Relaxed structures from a DFT study of a neutral Be atom on Ga's site in clean GaN(0001)-2×2 with Ga adatoms

They can include metastable forms and reference structures, such as a clean host or a free molecule. Learned potentials proposed many of the starting structures, and made any amorphous part.

A slab (B3BeF9Ga62H9N60, net moment 1 μB), relaxed in r2SCAN+rVV10 with the first 45 atoms held:
144
Lattice="11.0051 0 0 -5.5026 9.5307 0 0 0 27.5" pbc="T T F"
F 0.544 0.077 6
F 2.546 1.078 6
F 7.915 2.021 6
F 6.047 3.254 6
F 8.049 4.255 6
F 2.412 5.198 6
F 0.545 6.431 6
F 2.546 7.432 6
F -3.091 8.375 6
B 1.834 0 6.457
B 7.337 3.177 6.457
B 1.834 6.354 6.457
H 7.337 0 6.987
H -0.917 1.588 6.987
H 4.586 1.588 6.987
H 1.834 3.177 6.987
H -0.917 4.765 6.987
H 4.585 4.765 6.987
H -3.668 6.354 6.987
H -0.917 7.942 6.987
H 4.585 7.942 6.987
N 1.834 0 7.997
N 7.337 0 7.997
N -0.917 1.588 7.997
N 4.586 1.588 7.997
N 1.834 3.177 7.997
N 7.337 3.177 7.997
N -0.917 4.765 7.997
N 4.585 4.765 7.997
N -3.668 6.354 7.997
N 1.834 6.354 7.997
N -0.917 7.942 7.997
N 4.585 7.942 7.997
Ga 3.668 0 8.635
Ga 9.171 0 8.635
Ga 0.917 1.588 8.635
Ga 6.42 1.588 8.635
Ga -1.834 3.177 8.635
Ga 3.668 3.177 8.635
Ga 0.917 4.765 8.635
Ga 6.42 4.765 8.635
Ga -1.834 6.354 8.635
Ga 3.668 6.354 8.635
Ga -4.585 7.942 8.635
Ga 0.917 7.942 8.635
N 3.666 0.002 10.583
N 9.176 0.007 10.572
N 0.914 1.595 10.556
N 6.419 1.583 10.579
N -1.822 3.17 10.581
N 3.66 3.175 10.575
N 0.918 4.751 10.582
N 6.415 4.771 10.578
N -1.835 6.357 10.569
N 3.674 6.351 10.579
N -4.586 7.946 10.581
N 0.914 7.948 10.577
Ga 1.818 0.027 11.246
Ga 4.585 1.588 11.219
Ga 7.344 3.179 11.204
Ga -0.915 4.763 11.216
Ga 4.583 4.759 11.223
Ga 1.829 6.349 11.205
Ga 7.331 6.359 11.22
Ga 4.587 7.942 11.216
Ga -0.918 7.95 11.222
Ga 1.84 9.528 11.222
Ga -0.886 1.59 11.261
Ga 1.817 3.15 11.264
N 1.773 0.104 13.19
N -0.798 1.588 13.196
N 4.591 1.59 13.164
N 1.776 3.074 13.203
N 7.353 3.182 13.159
N 4.579 4.748 13.172
N -0.921 4.773 13.156
N 1.822 6.344 13.159
N 7.327 6.367 13.165
N 4.58 7.938 13.155
N -0.922 7.957 13.169
N 1.851 9.526 13.168
Ga 3.612 0.021 13.764
Ga 9.219 0.033 13.771
Be 0.914 1.587 13.769
Ga 6.43 1.59 13.771
Ga -1.787 3.145 13.765
Ga 3.616 3.153 13.775
Ga 0.922 4.713 13.766
Ga 6.423 4.766 13.8
Ga -1.837 6.358 13.778
Ga 3.662 6.352 13.773
Ga 0.918 7.941 13.806
Ga -4.582 8 13.764
N 9.168 0.001 15.721
N 0.908 1.587 15.684
N 6.431 1.589 15.726
N -1.835 3.178 15.715
N 3.668 3.176 15.744
N 0.919 4.767 15.72
N 3.664 6.35 15.724
N -1.836 6.359 15.725
N -4.586 7.942 15.715
N -1.84 9.524 15.723
N 6.423 4.771 15.789
N 0.917 7.941 15.797
Ga 1.818 0.007 16.304
Ga -0.918 1.59 16.315
Ga 4.592 1.573 16.311
Ga 1.812 3.167 16.296
Ga -0.917 4.764 16.345
Ga 4.559 4.774 16.347
Ga 4.585 7.945 16.345
Ga 7.364 0.024 16.363
Ga 7.365 3.157 16.354
Ga 1.849 6.317 16.372
Ga -3.652 6.396 16.363
Ga -0.952 7.941 16.363
N 4.598 1.568 18.242
N -0.913 4.771 18.229
N 4.577 7.936 18.229
N 10.043 1.591 18.327
N 1.836 3.193 18.344
N 7.358 3.17 18.346
N -3.678 9.509 18.321
N 7.347 0.032 18.361
N 4.565 4.768 18.366
N 1.849 6.327 18.358
N -3.649 6.393 18.351
N -0.952 7.947 18.362
Ga 0.888 1.583 18.62
Ga 6.436 4.785 18.642
Ga 0.917 7.94 18.642
Ga 3.675 3.144 18.863
Ga 3.622 0.003 19.021
Ga 6.434 1.619 19.045
Ga -1.805 3.201 19.089
Ga 0.886 4.773 19.104
Ga -1.821 6.325 19.106
Ga 3.672 6.391 19.119
Ga 6.382 7.943 19.088
Ga 3.689 9.512 19.088
Ga 4.671 1.415 20.76
Ga -0.922 4.756 20.765
Ga 4.593 7.964 20.764
